Relaxed structures: P63/mmc BN(0001) on F-43m BP(110)

11 cells of BN(0001) on 4 of BP(110), with [5-4-10] along [1-10]; the film is strained by +1.8% and −4.5% in the plane and −0.2% along its normal. The learned potential PET-MAD placed the film on the substrate, for up to three pairs of terminations. DFT then relaxed up to 6 Å on each side of the interface, with the rest of the substrate held and the rest of the film rigid, and the same atoms of each slab alone.

The interface (122 B, 66 N and 56 P atoms), relaxed in r2SCAN+rVV10:
244
Lattice="6.4021 0 0 0 9.0539 0 0 0 56" pbc="T T F"
P 0.001 1.087 7.574
P 3.201 1.087 7.574
P 0.001 5.614 7.574
P 3.201 5.614 7.574
B 1.602 2.029 8.045
B 4.803 2.029 8.045
B 1.602 6.556 8.045
B 4.803 6.556 8.045
B 0 0.004 9.293
B 3.201 0.004 9.293
P 1.601 3.427 9.315
P 4.802 3.427 9.315
B 0 4.531 9.293
B 3.201 4.531 9.293
P 1.601 7.954 9.315
P 4.802 7.954 9.315
P 0.001 1.128 10.913
P 3.202 1.128 10.913
B 1.602 2.262 10.926
B 4.803 2.262 10.926
P 0.001 5.655 10.913
P 3.202 5.655 10.913
B 1.602 6.789 10.926
B 4.803 6.789 10.926
B 0 0 12.519
B 3.201 0 12.519
P 1.601 3.395 12.519
P 4.802 3.395 12.519
B 0 4.527 12.519
B 3.201 4.527 12.519
P 1.601 7.922 12.519
P 4.802 7.922 12.519
P 0 1.132 14.12
P 3.201 1.132 14.12
B 1.601 2.264 14.12
B 4.802 2.264 14.12
P 0 5.659 14.12
P 3.201 5.659 14.12
B 1.601 6.79 14.12
B 4.802 6.79 14.12
B 0 0 15.72
B 3.201 0 15.72
P 1.601 3.395 15.72
P 4.802 3.395 15.72
B 0 4.527 15.72
B 3.201 4.527 15.72
P 1.601 7.922 15.72
P 4.802 7.922 15.72
P 0 1.132 17.321
P 3.201 1.132 17.321
B 1.601 2.264 17.321
B 4.802 2.264 17.321
P 0 5.659 17.321
P 3.201 5.659 17.321
B 1.601 6.79 17.321
B 4.802 6.79 17.321
B 0 0 18.921
B 3.201 0 18.921
P 1.601 3.395 18.921
P 4.802 3.395 18.921
B 0 4.527 18.921
B 3.201 4.527 18.921
P 1.601 7.922 18.921
P 4.802 7.922 18.921
P 0 1.132 20.522
P 3.201 1.132 20.522
B 1.601 2.264 20.522
B 4.802 2.264 20.522
P 0 5.659 20.522
P 3.201 5.659 20.522
B 1.601 6.79 20.522
B 4.802 6.79 20.522
B 0 0 22.122
B 3.201 0 22.122
P 1.601 3.395 22.122
P 4.802 3.395 22.122
B 0 4.527 22.122
B 3.201 4.527 22.122
P 1.601 7.922 22.122
P 4.802 7.922 22.122
P 0.001 1.134 23.724
P 3.202 1.135 23.723
B 1.601 2.267 23.726
B 4.803 2.267 23.725
P 0 5.661 23.723
P 3.202 5.662 23.723
B 1.6 6.792 23.724
B 4.803 6.793 23.725
P 1.601 3.394 25.334
P 4.801 3.393 25.334
B 0 4.521 25.317
B 3.201 4.521 25.318
P 1.6 7.917 25.334
P 4.799 7.919 25.334
B 0 9.046 25.318
B 3.2 9.047 25.317
P 0.002 1.156 26.933
P 3.201 1.155 26.934
B 1.602 2.26 26.936
B 4.801 2.258 26.934
P 3.201 5.682 26.937
P 6.401 5.679 26.938
B 1.599 6.784 26.938
B 4.802 6.786 26.938
B 3.2 4.273 28.201
B 6.401 4.271 28.203
B 0.003 8.804 28.197
B 3.204 8.802 28.199
P 1.6 3.323 28.668
P 4.799 3.322 28.663
P 1.602 7.857 28.664
P 4.806 7.857 28.663
N 3.505 4.87 31.945
N 0.014 8.162 31.95
B 6.048 0.485 31.961
N 4.669 0.755 31.975
B 1.973 1.31 31.952
N 0.594 1.578 31.955
B 4.302 2.133 31.984
N 2.924 2.401 31.965
B 0.227 2.955 31.999
N 5.252 3.225 32.028
B 2.555 3.777 31.974
N 1.177 4.047 32.011
B 4.885 4.601 31.978
B 0.811 5.425 32.001
N 5.835 5.693 31.955
B 3.138 6.248 31.998
N 1.76 6.516 32.027
B 5.465 7.07 31.967
N 4.087 7.339 32.019
B 1.392 7.892 31.975
B 3.72 8.715 31.99
N 2.342 8.987 31.96
N 6.109 0.511 35.239
B 4.731 0.779 35.242
N 2.036 1.333 35.241
B 0.657 1.603 35.241
N 4.363 2.156 35.244
B 2.985 2.426 35.243
N 0.288 2.979 35.245
B 5.312 3.248 35.244
N 2.617 3.804 35.244
B 1.238 4.072 35.244
N 4.945 4.625 35.245
B 3.567 4.896 35.246
N 0.87 5.449 35.247
B 5.894 5.718 35.246
N 3.198 6.272 35.246
B 1.82 6.541 35.244
N 5.528 7.096 35.244
B 4.149 7.364 35.243
N 1.454 7.918 35.244
B 0.075 8.188 35.242
N 3.781 8.741 35.243
B 2.403 9.01 35.242
B 5.998 0.501 38.515
N 4.62 0.77 38.515
B 1.924 1.324 38.515
N 0.546 1.593 38.515
B 4.252 2.147 38.515
N 2.874 2.417 38.515
B 0.178 2.97 38.515
N 5.202 3.24 38.515
B 2.506 3.793 38.515
N 1.128 4.063 38.515
B 4.834 4.616 38.515
N 3.456 4.886 38.515
B 0.76 5.439 38.515
N 5.784 5.709 38.515
B 3.088 6.263 38.515
N 1.71 6.532 38.515
B 5.416 7.086 38.515
N 4.038 7.355 38.515
B 1.342 7.909 38.515
N 6.366 8.178 38.515
B 3.67 8.732 38.515
N 2.292 9.001 38.515
N 6.001 0.501 41.746
B 4.622 0.77 41.746
N 1.927 1.324 41.746
B 0.548 1.594 41.746
N 4.255 2.147 41.746
B 2.876 2.417 41.746
N 0.18 2.971 41.746
B 5.204 3.24 41.746
N 2.509 3.794 41.746
B 1.13 4.063 41.746
N 4.837 4.617 41.746
B 3.458 4.886 41.746
N 0.763 5.44 41.746
B 5.786 5.709 41.746
N 3.091 6.263 41.746
B 1.712 6.532 41.746
N 5.419 7.086 41.746
B 4.04 7.355 41.746
N 1.345 7.909 41.746
B 6.368 8.178 41.746
N 3.673 8.732 41.746
B 2.294 9.001 41.746
B 5.977 0.511 45.058
N 4.598 0.78 45.058
B 1.903 1.334 45.058
N 0.524 1.603 45.058
B 4.231 2.157 45.058
N 2.852 2.426 45.058
B 0.157 2.981 45.058
N 5.18 3.249 45.058
B 2.485 3.804 45.058
N 1.106 4.072 45.058
B 4.813 4.627 45.058
N 3.434 4.895 45.058
B 0.739 5.45 45.058
N 5.762 5.718 45.058
B 3.067 6.273 45.058
N 1.688 6.541 45.058
B 5.395 7.096 45.058
N 4.016 7.364 45.058
B 1.321 7.919 45.058
N 6.344 8.188 45.058
B 3.649 8.742 45.058
N 2.27 9.011 45.058
N 6.039 0.517 48.385
B 4.661 0.787 48.387
N 1.965 1.341 48.385
B 0.587 1.61 48.387
N 4.293 2.164 48.385
B 2.915 2.433 48.387
N 0.219 2.987 48.385
B 5.243 3.256 48.387
N 2.547 3.81 48.385
B 1.169 4.079 48.387
N 4.875 4.633 48.385
B 3.497 4.902 48.387
N 0.801 5.456 48.385
B 5.825 5.725 48.387
N 3.129 6.279 48.385
B 1.751 6.548 48.387
N 5.457 7.102 48.385
B 4.079 7.372 48.387
N 1.383 7.925 48.385
B 0.005 8.195 48.387
N 3.711 8.748 48.385
B 2.333 9.018 48.387

The strained slab of P63/mmc BN(0001) alone (66 B and 66 N atoms), relaxed in r2SCAN+rVV10:
132
Lattice="6.4021 0 0 0 9.0539 0 0 0 30.24" pbc="T T F"
B 6.022 0.458 6.867
N 4.644 0.727 6.869
B 1.948 1.281 6.867
N 0.57 1.55 6.869
B 4.276 2.104 6.867
N 2.898 2.373 6.869
B 0.202 2.927 6.867
N 5.225 3.196 6.869
B 2.53 3.75 6.867
N 1.151 4.019 6.869
B 4.858 4.573 6.867
N 3.48 4.842 6.869
B 0.784 5.396 6.867
N 5.808 5.665 6.869
B 3.112 6.219 6.867
N 1.734 6.489 6.869
B 5.44 7.043 6.868
N 4.062 7.312 6.869
B 1.366 7.865 6.867
N 6.39 8.135 6.869
B 3.694 8.689 6.867
N 2.316 8.958 6.869
N 6.089 0.503 10.185
B 4.711 0.772 10.186
N 2.015 1.326 10.185
B 0.636 1.595 10.186
N 4.343 2.149 10.185
B 2.965 2.418 10.185
N 0.269 2.972 10.185
B 5.292 3.241 10.185
N 2.597 3.795 10.185
B 1.218 4.064 10.186
N 4.926 4.618 10.185
B 3.547 4.888 10.185
N 0.851 5.441 10.185
B 5.875 5.71 10.186
N 3.179 6.265 10.185
B 1.801 6.534 10.186
N 5.507 7.087 10.185
B 4.129 7.357 10.185
N 1.433 7.911 10.185
B 0.054 8.18 10.185
N 3.761 8.734 10.185
B 2.382 9.003 10.185
B 6.057 0.512 13.501
N 4.678 0.781 13.501
B 1.983 1.335 13.501
N 0.604 1.604 13.501
B 4.311 2.158 13.501
N 2.933 2.428 13.501
B 0.237 2.981 13.501
N 5.261 3.251 13.501
B 2.565 3.804 13.501
N 1.186 4.074 13.501
B 4.893 4.627 13.501
N 3.515 4.897 13.501
B 0.819 5.45 13.501
N 5.843 5.72 13.501
B 3.147 6.273 13.501
N 1.768 6.543 13.501
B 5.475 7.096 13.501
N 4.096 7.366 13.501
B 1.401 7.92 13.501
N 0.022 8.189 13.501
B 3.729 8.743 13.501
N 2.35 9.012 13.501
N 6.059 0.512 16.732
B 4.681 0.781 16.732
N 1.985 1.335 16.732
B 0.607 1.605 16.732
N 4.313 2.158 16.732
B 2.935 2.428 16.732
N 0.239 2.982 16.732
B 5.263 3.251 16.732
N 2.567 3.804 16.732
B 1.189 4.074 16.732
N 4.895 4.628 16.732
B 3.517 4.897 16.732
N 0.821 5.451 16.732
B 5.845 5.72 16.732
N 3.149 6.274 16.732
B 1.771 6.543 16.732
N 5.477 7.097 16.732
B 4.099 7.366 16.732
N 1.403 7.92 16.732
B 0.025 8.189 16.732
N 3.731 8.743 16.732
B 2.353 9.012 16.732
B 6.036 0.522 20.044
N 4.657 0.791 20.044
B 1.962 1.345 20.044
N 0.583 1.614 20.044
B 4.29 2.168 20.044
N 2.911 2.437 20.044
B 0.216 2.991 20.044
N 5.239 3.26 20.044
B 2.544 3.814 20.044
N 1.165 4.083 20.044
B 4.872 4.638 20.044
N 3.493 4.906 20.044
B 0.798 5.461 20.044
N 5.821 5.729 20.044
B 3.126 6.284 20.044
N 1.747 6.552 20.044
B 5.454 7.107 20.044
N 4.075 7.375 20.044
B 1.38 7.93 20.044
N 0.001 8.198 20.044
B 3.708 8.753 20.044
N 2.329 9.021 20.044
N 6.098 0.528 23.371
B 4.72 0.798 23.373
N 2.024 1.351 23.371
B 0.646 1.621 23.373
N 4.352 2.175 23.371
B 2.974 2.444 23.373
N 0.278 2.998 23.371
B 5.302 3.267 23.373
N 2.606 3.821 23.371
B 1.228 4.09 23.373
N 4.934 4.644 23.371
B 3.556 4.913 23.373
N 0.86 5.467 23.371
B 5.884 5.736 23.373
N 3.188 6.29 23.371
B 1.81 6.559 23.373
N 5.516 7.113 23.371
B 4.138 7.383 23.373
N 1.442 7.936 23.371
B 0.064 8.206 23.373
N 3.77 8.759 23.371
B 2.392 9.029 23.373
